Crystal record: P2Sb2S3 (R-3m)

P2Sb2S3 was modelled from Bi2Sb2S3 (R-3m; itself a constructed crystal) by replacing Bi by P.

The geometry is from rVV10 (our DFT code, 420 eV cutoff) under symmetry constraints. Values from the hybrid HSE06+D3(BJ) (our DFT code) and r2SCAN+D3(BJ) (our DFT code) follow a separate relaxation.

Computing times, on virtual CPUs of a shared AMD EPYC server
Method | k-points | One run
rVV10 (our DFT code) | 10×10×10 | 52 s on 1 CPU
r2SCAN+D3(BJ) (our DFT code) | 10×10×10 | 49 s on 1 CPU
TASK (VASP) | 10×10×10 | not given
HSE06+D3(BJ) (our DFT code) | 10×10×10 | 50 s on 12 CPUs
One run is the wall time to compute the 7-atom cell from scratch, at fixed geometry with those k-points, plus any analysis of its bands, orbitals and charges, which differs between methods.

The cell's proportions changed by 37% as it relaxed. A machine-learned potential finds that this structure, once disturbed, distorts and gains at least 140 meV per atom. rVV10: This metal's shear constants change too much with the k-mesh or smearing to give. The formation energy's elemental references include orthorhombic P and the S8 molecule. HSE06+D3(BJ) (our DFT code): In tests on layered crystals, this functional made a layer's own lattice about 1% too small, and put the layers about 3% too close. HSE06+D3(BJ) tends to make a metal's bands too wide and its moments too large, so a GGA is often nearer to measurement. The density of states is a broadened average over interpolated bands, and can be 20% or more from the value at the Fermi level itself. The geometry comes from the rVV10 functional, which tends to make lattice constants too large, by up to about 3%.

data_P2Sb2S3
_symmetry_space_group_name_H-M 'R-3m'
_symmetry_Int_Tables_number 166
_cell_length_a 3.481
_cell_length_b 3.481
_cell_length_c 44.449
_cell_angle_alpha 90
_cell_angle_beta 90
_cell_angle_gamma 120
loop_
_atom_site_label
_atom_site_fract_x
_atom_site_fract_y
_atom_site_fract_z
S1 0 0 0
S2 0 0 0.4006
Sb1 0 0 0.1385
P1 0 0 0.2963

At 0 K, rVV10 finds it unstable, with imaginary vibration at the zone centre (down to 132i cm⁻¹). In rVV10 it is unstable against its elements.

Property | rVV10 | HSE06+D3(BJ) | r2SCAN+D3(BJ)
Formation energy (eV/atom) | 0.098 | 0.113 | 0.143
Volume per atom (Å³) | 22.21 | 19.35 | 20.90
Density of states at E_F (states/eV per atom) | 0.26 | 0.17 | 0.21
Highest phonon at Γ (cm⁻¹) | 408 | 475 | 448

It has no band gap in rVV10, and the states at the Fermi level are mainly Sb p. It has none in HSE06+D3(BJ) either.